Relaxed surfaces of NbO2 (I41/a)

Miller indices refer to the conventional cell with roughly a = 13.7 Å, c = 6.0 Å. A slab's termination, or an adsorbate's site, needn't be the most stable one. Unless it was free, the lattice is the bulk crystal's, which may come from another functional.

A (111) slab (80 Nb and 160 O atoms), relaxed in r2SCAN:
240
Lattice="14.9781 0 0 -2.3958 14.7852 0 0 0 26.552" pbc="T T F"
O 4.54 0.942 7.12
O 9.931 2.794 7.135
O 8.462 10.079 7.109
O -1.016 11.966 7.104
O 12.961 6.573 7.398
O 10.797 8.489 7.423
O 4.235 13.923 7.54
O 12.192 1.208 7.551
O 2.16 2.741 7.636
O 0.25 4.968 7.569
O 5.359 6.525 7.56
O 3.393 8.594 7.567
O 0.978 10.043 7.568
O 11.777 13.89 7.601
O 7.733 4.768 7.722
O 6.554 12.198 7.653
Nb 3.958 2.338 8.238
Nb 8.377 3.122 8.19
Nb 11.291 6.906 8.184
Nb 10.024 10.333 8.247
Nb -1.546 13.405 8.242
Nb 2.639 10.168 8.255
Nb -1.019 10.434 8.318
Nb 7.021 10.549 8.267
Nb 2.288 14.155 8.323
Nb 9.865 14.337 8.343
Nb 11.432 2.999 8.361
Nb -0.228 6.548 8.36
Nb 3.742 6.749 8.446
Nb 5.861 14.023 8.391
Nb 0.423 3.028 8.49
Nb 7.175 6.664 8.525
O 9.751 12.308 8.612
O 10.986 4.978 8.682
O 9.142 6.913 8.713
O 11.96 10.596 8.721
O 0.204 14.215 8.681
O 7.858 14.385 8.676
O 13.392 3.4 8.81
O 1.581 7.08 8.845
O 2.301 12.169 8.791
O 7.923 1.26 8.859
O 5.704 3.098 8.867
O -0.99 8.476 8.901
O 6.659 8.631 8.885
O 4.723 10.652 8.95
O 3.432 4.984 9.042
O 0.238 1.303 9.062
O 5.512 0.028 10.033
O -0.921 5.954 9.993
O 11.5 7.418 10
O 9.588 9.402 9.966
O 2.29 9.623 10.026
O -0.061 11.022 9.957
O 12.91 0.027 10.128
O 10.888 2.071 10.065
O 3.417 2.318 10.13
O 8.261 3.626 10.137
O 0.968 3.806 10.096
O 6.435 5.673 10.096
O 4.184 7.498 10.099
O 5.408 13.15 10.13
O -2.127 13.373 10.122
O 7.127 11.098 10.212
Nb 3.527 0.339 10.413
Nb 10.207 3.963 10.447
Nb 9.071 11.352 10.42
Nb 12.878 11.425 10.422
Nb 10.94 0.132 10.644
Nb 7.408 0.296 10.643
Nb 6.326 3.746 10.585
Nb 9.35 7.527 10.634
Nb 6.222 7.653 10.685
Nb 5.189 11.18 10.673
Nb 13.878 4.104 10.906
Nb 2.147 7.812 10.927
Nb 13.291 7.817 10.918
Nb 1.545 11.491 10.903
Nb 14.688 0.428 11.002
Nb 2.843 4.136 10.952
O 1.663 0.598 11.303
O 10.92 11.675 11.295
O 14.014 2.28 11.362
O 11.943 4.437 11.37
O 9.545 5.818 11.427
O 2.26 5.962 11.362
O 0.192 8.017 11.39
O 12.712 9.646 11.423
O 0.947 13.331 11.384
O 6.44 2.057 11.519
O 3.467 11.701 11.496
O 8.474 13.175 11.474
O 9.072 0.644 11.569
O 4.722 4.321 11.626
O 5.362 9.471 11.551
O 7.809 8.188 11.7
O 7.22 4.578 12.358
O 3.98 0.986 12.516
O 11.629 1.03 12.506
O 9.719 3.232 12.464
O 10.29 8.412 12.464
O 8.626 10.679 12.508
O -1.611 12.05 12.466
O 4.169 14.299 12.459
O 2.109 3.151 12.569
O -0.261 4.865 12.566
O 5.493 6.926 12.587
O 12.688 6.867 12.599
O 3.016 8.45 12.634
O 0.939 10.535 12.622
O 5.988 12.087 12.573
O 11.562 14.141 12.61
Nb 1.836 1.219 13.148
Nb 11.341 12.228 13.122
Nb 0.224 12.375 13.057
Nb 13.527 1.293 13.171
Nb 12.752 4.833 13.212
Nb 1.787 5.09 13.242
Nb 1.051 8.563 13.186
Nb 12.361 8.748 13.241
Nb 5.702 1.283 13.31
Nb 9.715 1.54 13.34
Nb 7.71 12.41 13.311
Nb 8.94 5.08 13.381
Nb 5.654 5.154 13.404
Nb 8.731 8.931 13.43
Nb 4.042 12.596 13.366
Nb 4.869 8.783 13.495
O 8.509 7.017 13.942
O 4.154 10.623 13.93
O 2.077 12.709 13.918
O 7.75 1.509 13.986
O 5.38 3.222 13.983
O 10.838 5.343 14.046
O 3.509 5.387 14.036
O -0.894 9.071 13.979
O 11.445 10.48 14.044
O -0.4 14.232 13.965
O 7.383 14.292 13.953
O 12.748 3.141 14.088
O 0.924 6.859 14.093
O 6.704 9.109 14.086
O 9.781 12.747 14.088
O 0.27 1.795 14.194
O 2.767 2.052 14.925
O 12.263 12.97 14.852
O 1.049 4.316 15.033
O 13.395 5.729 14.983
O -0.268 11.688 15.001
O 12.922 0.555 15.125
O 11.597 7.983 15.078
O 1.627 9.458 15.056
O 7.359 11.513 15.129
O 5.229 0.412 15.19
O 10.524 1.936 15.182
O 8.453 4.093 15.19
O 5.826 5.775 15.249
O 4.146 7.827 15.168
O 4.901 13.142 15.162
O 9.152 9.484 15.257
Nb 7.779 5.945 15.55
Nb 4.646 2.237 15.6
Nb 8.589 2.269 15.646
Nb 3.548 9.667 15.649
Nb 2.946 13.346 15.625
Nb 6.78 13.341 15.634
Nb 0.081 6.078 15.909
Nb 11.527 6.241 15.908
Nb -0.096 9.978 15.879
Nb -1.129 13.506 15.867
Nb 10.721 13.631 15.918
Nb 1.163 2.627 15.967
Nb 12.26 2.411 16.105
Nb 3.962 6.035 16.139
Nb 7.193 9.733 16.13
Nb 11 9.806 16.132
O 12.944 10.06 16.34
O 14.206 2.748 16.415
O 4.072 4.055 16.422
O 9.557 6.346 16.424
O 7.22 7.785 16.43
O -0.315 8.009 16.422
O 1.054 0.7 16.456
O 6.521 2.567 16.456
O 11.579 4.302 16.487
O 1.977 6.345 16.519
O 2.804 11.535 16.526
O 0.909 13.66 16.453
O 8.41 0.419 16.559
O 5.154 10.136 16.595
O 10.483 11.757 16.586
O 8.571 13.741 16.552
O 4.057 1.389 17.51
O 7.251 5.07 17.49
O 0.371 10.506 17.602
O 9.075 2.973 17.742
O 1.785 3.275 17.685
O -0.434 5.113 17.693
O -1.565 12.527 17.667
O 6.084 12.683 17.651
O 3.513 14.078 17.707
O 2.793 8.989 17.761
O 8.112 10.562 17.831
O 10.929 14.245 17.839
O 11.481 1.395 17.87
O 12.214 6.774 17.876
O 4.889 6.944 17.871
O 10.32 8.851 17.94
Nb -2.081 14.494 18.027
Nb 7.066 3.346 18.062
Nb 1.352 14.41 18.106
Nb 11.035 3.374 18.191
Nb 10.206 6.821 18.209
Nb 2.805 7.004 18.229
Nb -0.768 7.136 18.161
Nb 6.113 10.725 18.234
Nb 5.322 14.611 18.192
Nb 3.531 4.035 18.314
Nb 6.639 7.754 18.31
Nb 13.05 10.609 18.285
Nb 10.048 10.826 18.305
Nb 2.455 10.991 18.297
Nb 14.09 3.251 18.362
Nb 8.78 14.252 18.368
O -0.244 1.605 18.83
O 5.329 3.633 18.916
O 13.517 8.96 18.899
O 7.239 1.405 18.983
O 10.275 5.165 19.001
O 0.858 7.236 19.012
O 8.294 7.269 18.951
O 4.115 11.115 18.984
O 1.7 12.564 18.985
O -0.266 14.633 18.992
O 9.274 12.669 19.129
O 7.111 14.585 19.154
O 12.536 3.58 19.417
O 2.949 5.431 19.432
O 6.109 9.192 19.448
O 11.609 11.079 19.443

A (001) slab with O10 beyond the crystal's formula (56 Nb and 122 O atoms), relaxed in r2SCAN:
178
Lattice="13.728 0 0 0 13.728 0 0 0 25.3846" pbc="T T F"
O 6.558 11.904 7.157
O 1.301 0.724 7.346
O 12.472 5.992 7.369
O 5.558 6.08 7.464
O 10.178 8.408 7.533
O 10.446 11.985 7.502
O 3.32 8.478 7.593
O 7.11 8.47 7.599
O 13.531 11.98 7.584
O 0.272 8.497 7.678
O 3.59 12.096 7.704
Nb 8.419 11.963 7.811
Nb 5.202 8.012 7.93
Nb 12.109 8.035 7.945
Nb 1.724 12.422 7.93
O 10.107 4.849 8.336
O 3.627 1.71 8.361
Nb 11.946 11.939 8.623
Nb 8.674 8.42 8.653
Nb 1.821 8.55 8.745
Nb 5.363 11.932 8.664
Nb 1.883 1.708 8.791
Nb 11.838 4.986 8.784
O 8.467 13.638 8.824
O 8.102 3.611 8.891
O 1.578 3.682 8.901
O 12.235 3.054 8.954
O 5.427 3.166 8.994
O 11.997 10.041 9.003
O 5.165 10.067 9.042
O 8.542 10.39 8.994
O 12.085 0.189 9.086
Nb 5.29 5.032 9.051
O 1.68 10.466 9.074
O 5.33 0.075 9.176
O 1.72 6.597 9.166
O 8.548 6.624 9.167
Nb 8.439 1.801 9.355
O 11.78 6.918 9.477
O 4.797 7.012 9.517
O 1.839 13.518 9.507
Nb 4.894 1.659 10.061
Nb 8.815 4.967 10.063
Nb 12.119 1.643 10.214
Nb 1.668 5.047 10.178
Nb 8.347 12.002 10.29
O 10.136 1.75 10.427
O 3.667 4.918 10.427
O 6.726 5.166 10.443
O 10.602 12.033 10.39
O 0.422 1.702 10.497
O 13.368 5.085 10.475
O 7.117 8.57 10.532
O 9.87 8.637 10.464
Nb 12.04 8.609 10.472
Nb 5.157 8.659 10.517
Nb 1.469 11.866 10.527
O 13.304 11.943 10.495
O 6.916 1.664 10.564
O 0.313 8.545 10.613
O 2.995 8.641 10.556
O 3.633 11.918 10.615
O 6.369 11.905 10.597
O 3.035 1.788 10.713
O 10.695 4.927 10.704
Nb 5.203 5.275 11.749
Nb 8.533 1.806 11.845
O 5.118 3.088 11.889
O 1.626 3.81 11.934
O 8.592 3.824 11.922
O 8.659 6.515 11.894
Nb 8.566 8.711 11.901
O 8.56 13.381 11.905
O 4.983 0.368 11.956
O 12.056 0.382 11.969
O 12.129 2.995 11.99
Nb 12.148 5.233 12.036
O 1.694 6.422 11.966
O 12.042 7.147 12.046
Nb 1.685 8.523 12.043
O 11.902 10.034 12.009
O 8.537 10.664 11.98
Nb 11.716 11.974 11.958
Nb 4.857 12.086 11.958
Nb 1.61 1.54 12.087
O 5.091 7.21 12.07
O 5.01 10.01 12.118
O 1.673 10.518 12.104
O 1.622 13.356 12.112
O 3.796 5.115 13.34
O 6.626 5.146 13.326
Nb 8.665 5.327 13.33
O 9.957 8.54 13.308
O 7.072 8.576 13.331
O 7.113 1.724 13.419
O 9.985 1.705 13.374
Nb 11.932 1.77 13.426
Nb 5.138 1.853 13.357
Nb 1.883 5.033 13.379
O 13.267 12.002 13.357
O 10.583 12.128 13.42
O 0.395 1.801 13.533
O 3.008 1.784 13.486
O 13.343 5.038 13.522
O 10.7 5.135 13.47
O 0.276 8.538 13.451
O 6.47 12.09 13.468
Nb 8.375 12.186 13.461
O 3.024 8.463 13.56
Nb 12.02 8.556 13.634
O 3.701 12.044 13.551
Nb 5.065 8.664 13.668
Nb 1.526 11.934 13.68
O 1.614 6.471 14.742
O 5.155 3.162 14.784
O 8.601 10.669 14.803
O 12.263 0.346 14.94
O 5.14 0.447 14.878
Nb 8.559 1.916 14.936
O 12.005 3.069 14.906
O 8.602 3.791 14.873
Nb 5.282 5.134 14.906
O 8.524 6.463 14.872
O 5.248 7.222 14.944
Nb 8.484 8.743 14.86
O 12.021 10.122 14.905
O 8.536 13.348 14.939
O 1.751 3.839 14.97
O 12.22 7.057 15.011
O 5.197 9.995 14.993
O 1.727 10.321 14.97
O 1.622 13.58 15.042
Nb 12.334 12.104 15.17
Nb 5.12 12.165 15.17
Nb 1.754 1.798 15.287
Nb 12.076 5.039 15.253
Nb 1.807 8.306 15.429
O 10.136 8.326 15.848
O 10.18 1.404 16.004
O 3.62 5.328 15.972
Nb 1.531 11.873 16.151
O 10.53 5.146 16.283
O 3.379 8.644 16.317
O 10.642 12.1 16.264
O 7.116 1.63 16.37
O 3.252 1.684 16.363
O 6.676 5.18 16.354
O 7.127 8.582 16.392
Nb 12.137 8.682 16.353
O 0.351 1.966 16.519
O 13.447 4.958 16.528
O 0.254 8.87 16.461
O 6.781 12.073 16.452
O 3.473 12.018 16.642
Nb 5.224 1.41 16.724
Nb 1.686 5.285 16.669
Nb 8.591 5.269 16.702
O 13.416 11.695 16.704
Nb 8.852 12.178 16.715
Nb 12.151 1.499 16.797
Nb 5.271 8.531 16.882
O 1.651 7.024 17.121
Nb 9.132 1.871 17.541
Nb 4.726 4.98 17.507
Nb 9.169 8.675 17.45
Nb 5.196 12.079 17.611
O 12.389 0.102 17.739
O 5.154 3.149 17.691
O 8.745 10.572 17.733
O 8.561 3.739 17.805
O 8.689 6.784 17.814
O 5.132 6.934 17.886
O 8.787 13.663 17.883
O 11.089 8.916 17.954
O 5.243 10.044 17.966
O 10.98 2.375 18.057
O 2.667 4.64 18.084
O 5.257 0.247 18.226

A (001) slab with O10 beyond the crystal's formula (56 Nb and 122 O atoms, net moment 2.3 μB), relaxed in r2SCAN:
178
Lattice="13.728 0 0 0 13.728 0 0 0 25.3846" pbc="T T F"
O 6.561 11.897 7.156
O 1.267 0.712 7.351
O 12.451 5.977 7.391
O 5.534 6.075 7.475
O 10.195 8.364 7.537
O 10.463 11.977 7.5
O 3.303 8.479 7.614
O 7.106 8.456 7.606
O 13.529 11.954 7.574
O 0.251 8.461 7.654
O 3.583 12.094 7.705
Nb 8.426 11.958 7.813
Nb 12.101 7.968 7.909
Nb 1.73 12.418 7.927
Nb 5.201 8.022 7.962
O 3.593 1.683 8.36
O 10.123 4.734 8.356
Nb 11.958 11.912 8.608
O 7.993 3.641 8.729
Nb 8.667 8.346 8.66
Nb 1.801 8.542 8.744
Nb 5.376 11.921 8.663
Nb 1.85 1.699 8.795
Nb 11.831 4.94 8.824
O 8.472 13.651 8.81
O 1.564 3.676 8.913
O 12.285 3.035 8.962
O 5.367 3.159 8.997
O 11.989 10.016 9.01
O 5.182 10.067 9.045
O 8.542 10.379 8.978
O 12.106 0.163 9.067
Nb 5.298 5.029 9.055
O 8.559 6.562 9.125
O 1.672 10.454 9.073
O 5.326 0.077 9.175
O 1.707 6.59 9.163
Nb 8.402 1.866 9.283
O 11.76 6.925 9.48
O 4.812 6.996 9.541
O 1.837 13.51 9.509
Nb 4.865 1.645 10.05
Nb 8.769 4.839 10.073
Nb 12.098 1.604 10.204
Nb 1.661 5.045 10.183
Nb 8.355 12.009 10.271
O 10.156 1.735 10.377
O 3.657 4.928 10.433
O 9.888 8.631 10.44
O 10.603 12.028 10.394
O 0.419 1.684 10.508
O 6.914 1.701 10.526
O 6.73 5.133 10.462
O 13.357 5.09 10.497
O 7.156 8.546 10.546
Nb 12.116 8.603 10.48
Nb 5.167 8.651 10.522
Nb 1.478 11.856 10.526
O 13.309 11.933 10.498
O 0.314 8.534 10.582
O 2.972 8.619 10.56
O 3.63 11.911 10.623
O 6.375 11.912 10.591
O 3.023 1.791 10.715
O 10.694 4.912 10.7
Nb 8.542 1.881 11.766
Nb 5.187 5.274 11.758
O 4.986 0.376 11.94
O 5.112 3.102 11.899
O 1.625 3.811 11.936
O 8.67 6.563 11.929
Nb 8.616 8.73 11.858
Nb 11.724 11.976 11.949
O 8.548 13.422 11.894
O 12.057 0.371 11.967
O 12.125 2.991 11.996
O 8.608 3.858 11.964
O 1.688 6.432 11.971
O 11.907 10.014 12.001
O 8.548 10.679 11.976
Nb 4.866 12.107 11.953
Nb 1.602 1.529 12.092
Nb 12.113 5.237 12.053
O 5.102 7.209 12.095
O 12.019 7.162 12.053
Nb 1.748 8.509 12.089
O 5.017 10.021 12.124
O 1.667 10.502 12.1
O 1.619 13.347 12.114
O 9.973 1.719 13.343
O 3.78 5.125 13.35
O 6.63 5.172 13.341
O 9.936 8.57 13.338
O 7.131 1.738 13.387
Nb 11.914 1.779 13.425
Nb 5.154 1.874 13.365
Nb 1.865 5.024 13.387
Nb 8.625 5.385 13.354
O 0.269 8.535 13.45
O 7.12 8.602 13.352
O 13.266 11.986 13.362
O 10.578 12.121 13.401
Nb 8.383 12.231 13.424
O 0.396 1.802 13.537
O 3.011 1.775 13.485
O 13.344 5.046 13.516
O 10.703 5.15 13.478
O 3.704 12.047 13.548
O 6.478 12.098 13.462
O 3.031 8.461 13.566
Nb 12.033 8.561 13.645
Nb 5.138 8.685 13.653
Nb 1.531 11.925 13.679
O 5.152 3.171 14.769
O 1.607 6.479 14.755
O 8.603 10.706 14.839
O 12.259 0.347 14.922
O 5.157 0.453 14.868
Nb 8.558 1.941 14.919
O 12.004 3.072 14.896
O 8.604 3.811 14.893
Nb 5.265 5.167 14.918
O 8.535 6.486 14.904
O 5.249 7.247 14.948
Nb 8.497 8.801 14.902
O 12.022 10.125 14.914
O 8.543 13.365 14.91
O 1.752 3.839 14.98
O 12.221 7.067 15.026
O 5.209 10.001 14.999
O 1.728 10.314 14.973
O 1.622 13.576 15.04
Nb 12.334 12.109 15.176
Nb 5.123 12.175 15.163
Nb 1.756 1.794 15.285
Nb 12.068 5.045 15.257
Nb 1.809 8.299 15.457
O 10.134 8.33 15.872
O 10.18 1.426 15.982
O 3.607 5.343 15.978
Nb 1.538 11.87 16.149
O 10.534 5.148 16.293
O 3.38 8.657 16.336
O 10.642 12.106 16.253
O 7.122 1.643 16.353
O 3.259 1.676 16.359
O 6.682 5.184 16.362
O 7.136 8.592 16.411
Nb 12.139 8.691 16.367
O 6.783 12.083 16.442
O 0.352 1.962 16.516
O 13.445 4.958 16.528
O 0.255 8.876 16.478
O 3.478 12.025 16.638
Nb 5.227 1.418 16.721
Nb 1.682 5.285 16.678
Nb 8.583 5.27 16.719
O 13.422 11.69 16.7
Nb 8.847 12.166 16.701
Nb 12.149 1.499 16.789
Nb 5.273 8.541 16.89
O 1.648 7.028 17.14
Nb 9.125 1.869 17.523
Nb 4.73 4.988 17.502
Nb 9.177 8.678 17.489
Nb 5.2 12.091 17.607
O 12.38 0.088 17.712
O 5.16 3.151 17.679
O 8.567 3.736 17.818
O 8.699 6.789 17.834
O 8.755 10.585 17.754
O 5.135 6.948 17.889
O 8.784 13.663 17.856
O 11.098 8.929 17.973
O 5.246 10.059 17.969
O 10.982 2.363 18.051
O 2.665 4.634 18.086
O 5.271 0.253 18.225

A (001) slab with O8 beyond the crystal's formula (56 Nb and 120 O atoms), relaxed in r2SCAN:
176
Lattice="13.728 0 0 0 13.728 0 0 0 25.3846" pbc="T T F"
O 11.985 9.968 7.209
O 1.743 10.624 7.209
O 4.216 2.132 7.333
O 9.512 4.732 7.333
O 12.024 0.156 7.507
O 1.704 6.708 7.507
O 11.988 3.235 7.568
O 1.74 3.629 7.568
O 11.792 7.037 7.71
O 1.936 13.555 7.71
Nb 1.667 8.752 7.829
Nb 12.061 11.84 7.829
Nb 2.248 1.67 7.879
Nb 11.48 5.194 7.879
O 8.432 7.02 8.381
O 5.296 13.572 8.381
Nb 12.054 1.671 8.589
Nb 1.674 5.193 8.589
O 7.051 8.948 8.604
O 6.677 11.644 8.604
Nb 5.237 1.579 8.795
Nb 8.491 5.285 8.795
O 3.379 8.656 8.818
Nb 11.785 8.826 8.765
Nb 1.943 11.766 8.765
O 10.349 11.936 8.818
O 7.175 1.925 8.904
O 6.553 4.939 8.904
O 0.212 1.718 9.024
O 10.07 1.763 9.026
O 3.658 5.101 9.026
O 13.516 5.146 9.024
O 0.107 8.718 9.013
O 13.621 11.874 9.013
O 9.979 8.853 9.106
O 3.749 11.739 9.106
Nb 5.295 8.79 9.285
Nb 8.433 11.802 9.285
O 3.287 1.539 9.491
O 10.441 5.325 9.491
Nb 8.24 8.341 10.041
Nb 5.488 12.251 10.041
Nb 8.61 1.779 10.144
Nb 5.118 5.085 10.144
Nb 1.758 8.773 10.285
Nb 11.97 11.819 10.285
O 11.958 0.327 10.41
O 1.77 6.537 10.41
O 5.249 7.039 10.361
O 8.479 13.553 10.361
Nb 1.618 1.939 10.472
O 5.141 3.045 10.467
O 12.012 3.052 10.47
O 1.716 3.812 10.47
O 8.587 3.819 10.467
Nb 12.11 4.925 10.472
O 12.08 7.151 10.52
O 5.309 10.301 10.546
O 8.419 10.291 10.546
O 1.648 13.441 10.52
O 11.992 9.834 10.617
O 1.736 10.758 10.617
O 5.336 0.414 10.702
O 8.392 6.45 10.702
Nb 5.386 8.647 11.767
Nb 8.342 11.945 11.767
O 9.869 1.72 11.889
O 7.269 1.829 11.905
O 6.459 5.035 11.905
O 3.859 5.144 11.889
Nb 12.223 8.31 11.941
O 0.409 8.57 11.946
O 3.18 8.647 11.895
O 10.548 11.945 11.895
O 13.319 12.022 11.946
Nb 1.505 12.282 11.941
Nb 11.96 1.443 11.981
O 0.216 1.718 12.008
Nb 4.999 1.831 12.034
Nb 8.729 5.033 12.034
O 13.512 5.146 12.008
Nb 1.768 5.421 11.981
O 10.074 8.419 12.045
O 7.342 8.454 12.01
O 6.386 12.138 12.01
O 3.654 12.173 12.045
O 3.081 1.775 12.069
O 10.647 5.089 12.069
O 11.851 0.222 13.34
O 1.877 6.642 13.34
O 5.207 7.215 13.315
O 8.521 13.377 13.315
Nb 8.465 1.567 13.351
O 11.886 2.954 13.374
O 1.842 3.91 13.374
Nb 5.263 5.297 13.351
Nb 8.853 8.528 13.404
Nb 1.986 8.791 13.444
O 12.002 9.887 13.439
O 5.15 10.08 13.376
O 8.578 10.512 13.376
O 1.726 10.705 13.439
Nb 11.742 11.801 13.444
Nb 4.875 12.064 13.404
O 5.152 0.427 13.495
O 5.261 3.027 13.479
O 8.467 3.837 13.479
O 8.576 6.437 13.495
O 12.079 7.116 13.49
O 1.649 13.476 13.49
Nb 1.649 1.954 13.618
Nb 12.079 4.91 13.618
O 9.882 1.904 14.682
O 3.846 4.96 14.682
O 13.723 1.877 14.838
O 0.005 4.987 14.838
O 0.462 8.56 14.767
O 13.266 12.032 14.767
O 7.251 1.709 14.918
O 6.477 5.155 14.918
O 3.145 8.648 14.864
O 7.244 8.58 14.915
Nb 5.371 8.678 14.912
Nb 8.357 11.914 14.912
O 10.583 11.944 14.864
O 6.484 12.012 14.915
O 3.257 1.817 15.024
O 10.471 5.047 15.024
O 9.969 8.526 14.974
O 3.759 12.066 14.974
Nb 12.205 8.538 15.099
Nb 1.523 12.054 15.099
Nb 5.211 1.686 15.241
Nb 8.517 5.178 15.241
Nb 11.773 2.056 15.344
Nb 1.955 4.808 15.344
O 4.971 7.009 15.894
O 8.757 13.583 15.894
Nb 1.506 1.863 16.1
Nb 12.222 5.001 16.1
O 12.285 0.317 16.279
O 1.443 6.547 16.279
O 5.195 0.226 16.359
O 8.533 6.638 16.359
O 5.15 10.084 16.36
O 12.15 10.189 16.371
O 1.578 10.403 16.371
O 8.578 10.508 16.36
O 5.357 3.121 16.48
O 8.371 3.743 16.48
Nb 8.717 1.805 16.59
Nb 5.011 5.059 16.59
O 12.088 6.917 16.567
Nb 1.47 8.353 16.62
Nb 12.258 12.239 16.62
O 1.64 13.675 16.567
O 12.38 3.245 16.781
O 1.348 3.619 16.781
Nb 8.625 8.622 16.796
Nb 5.103 11.97 16.796
O 10.452 1.864 17.004
O 3.276 5 17.004
Nb 5.102 8.048 17.506
Nb 8.626 12.544 17.506
Nb 12.184 8.629 17.556
Nb 1.544 11.963 17.556
O 3.259 8.36 17.675
O 10.469 12.232 17.675
O 7.061 8.556 17.816
O 6.667 12.036 17.816
O 10.14 8.592 17.878
O 3.588 12 17.878
O 8.164 0.784 18.052
O 5.564 6.08 18.052
O 0.328 8.553 18.176
O 13.4 12.039 18.176

A (001) slab with O6 beyond the crystal's formula (56 Nb and 118 O atoms), relaxed in r2SCAN:
174
Lattice="13.728 0 0 0 13.728 0 0 0 25.3846" pbc="T T F"
O 12.015 0.214 7.261
O 1.721 10.662 7.272
O 4.466 1.627 7.414
O 9.366 4.879 7.393
O 1.864 3.571 7.587
O 1.779 6.696 7.574
O 11.852 6.941 7.579
O 11.869 10.032 7.576
O 11.891 3.178 7.706
O 1.896 13.581 7.723
Nb 2.399 1.645 7.863
Nb 11.453 5.024 7.892
Nb 1.788 8.771 7.879
Nb 11.816 12.034 7.896
Nb 1.686 5.17 8.619
Nb 12.078 1.457 8.676
Nb 11.801 8.509 8.678
O 6.247 13.348 8.723
O 3.54 8.785 8.757
Nb 1.805 11.822 8.797
O 7.234 2.087 8.947
O 6.526 5.054 8.907
O 6.301 10.955 8.867
O 10.096 12.063 8.877
Nb 5.466 1.367 8.965
Nb 8.437 4.988 8.999
O 13.522 5.147 9.024
O 7.124 8.4 9.014
O 0.175 8.651 8.983
O 13.502 11.997 8.985
O 0.192 1.704 9.053
O 10.093 1.712 9.074
O 3.651 5.073 9.107
O 10.045 8.498 9.206
O 3.659 12.04 9.17
Nb 8.051 11.973 9.249
Nb 5.444 9.065 9.3
O 3.368 1.63 9.503
O 10.437 5.272 9.483
Nb 8.697 1.79 10.246
Nb 5.106 5.218 10.215
O 8.386 6.476 10.265
Nb 1.763 8.801 10.347
Nb 11.86 12.143 10.319
Nb 5.292 12.166 10.256
O 1.795 6.579 10.413
O 5.058 7.119 10.441
O 8.383 13.629 10.43
O 11.965 0.497 10.517
Nb 1.665 1.966 10.458
O 5.235 3.017 10.486
O 1.681 3.845 10.475
O 8.57 3.802 10.547
Nb 12.1 5.036 10.505
O 12.117 7.279 10.478
O 11.993 9.999 10.515
O 8.376 10.433 10.499
Nb 8.53 8.433 10.586
O 1.663 10.816 10.645
O 1.607 13.513 10.58
O 11.998 3.182 10.682
O 5.168 0.39 10.756
O 4.983 10.294 10.8
Nb 12.07 8.608 11.827
Nb 8.263 12.044 11.786
O 9.843 1.779 11.941
O 3.839 5.106 11.902
O 6.485 5.202 11.895
Nb 5.009 8.618 11.858
O 10.498 12.067 11.935
O 0.246 1.764 12.031
O 7.21 1.839 11.97
O 10.543 5.315 12.025
O 13.515 5.303 12.006
Nb 1.769 5.475 11.989
O 10.122 8.568 12.012
O 0.376 8.654 11.996
O 3.011 8.666 12.027
O 13.266 12.143 11.967
Nb 1.448 12.328 11.98
O 3.071 1.832 12.091
Nb 4.993 1.946 12.059
Nb 8.584 5.37 12.058
O 6.931 8.601 12.089
O 6.33 12.106 12.126
O 3.646 12.234 12.073
Nb 12.032 1.704 12.158
O 1.755 3.915 13.317
Nb 8.535 8.502 13.263
O 8.496 10.591 13.346
O 8.455 13.46 13.347
Nb 8.419 1.811 13.407
O 1.853 6.618 13.443
O 5.021 7.196 13.424
O 11.859 0.384 13.514
O 5.238 3.104 13.516
O 11.914 3.133 13.455
O 8.495 3.872 13.482
Nb 12.024 5.226 13.526
Nb 5.172 5.3 13.476
O 12.037 7.28 13.472
O 11.973 10.009 13.473
O 4.948 10.108 13.493
O 1.627 10.759 13.509
Nb 11.697 11.945 13.496
Nb 4.802 12.052 13.506
O 1.625 13.505 13.544
O 5.153 0.483 13.554
Nb 1.632 8.826 13.616
Nb 1.656 1.971 13.664
O 8.525 6.481 13.693
O 9.917 1.885 14.77
O 3.752 4.914 14.817
O 13.66 5.161 14.793
O 7.085 8.589 14.83
O 0.034 1.86 14.913
O 6.596 5.159 14.882
O 0.327 8.553 14.945
O 9.85 8.622 14.913
Nb 8.308 11.979 14.862
O 10.513 11.995 14.87
O 13.234 12.06 14.851
O 3.258 1.789 15.039
O 7.244 1.786 15.007
O 10.479 5.063 14.958
O 2.973 8.688 14.973
Nb 5.257 8.693 14.989
O 6.411 12.032 14.986
Nb 11.844 8.598 15.091
O 3.71 12.157 15.067
Nb 1.839 4.908 15.188
Nb 1.486 12.111 15.177
Nb 5.223 1.599 15.252
Nb 11.776 1.855 15.415
Nb 8.535 5.158 15.356
O 8.72 13.607 15.934
Nb 12.133 5.116 16.044
O 4.831 7.024 15.961
Nb 1.588 1.975 16.149
O 12.228 0.263 16.323
O 8.586 10.524 16.344
Nb 5.218 5.03 16.401
O 1.778 6.546 16.378
O 8.715 6.663 16.419
O 5.085 10.104 16.435
O 12.05 10.223 16.377
O 5.218 0.25 16.461
O 5.215 3.142 16.476
O 12.426 3.307 16.544
O 1.666 10.476 16.475
O 1.6 0.049 16.647
O 8.425 3.706 16.593
O 12.003 6.967 16.595
Nb 8.799 1.776 16.69
Nb 12.286 12.149 16.73
O 1.738 3.801 16.783
Nb 1.815 8.361 16.759
Nb 8.86 8.655 16.751
Nb 5.118 11.961 16.869
O 10.545 1.878 17.121
Nb 8.632 12.482 17.492
Nb 5.271 7.977 17.571
Nb 11.987 8.664 17.577
Nb 1.571 12.04 17.626
O 7.132 8.459 17.707
O 10.483 12.192 17.725
O 0.264 8.539 17.836
O 3.351 8.441 17.886
O 6.693 12.021 17.881
O 3.605 12.079 17.95
O 5.485 5.989 18.01
O 8.241 0.753 18.13
O 10.086 8.736 18.209
O 13.413 11.982 18.27
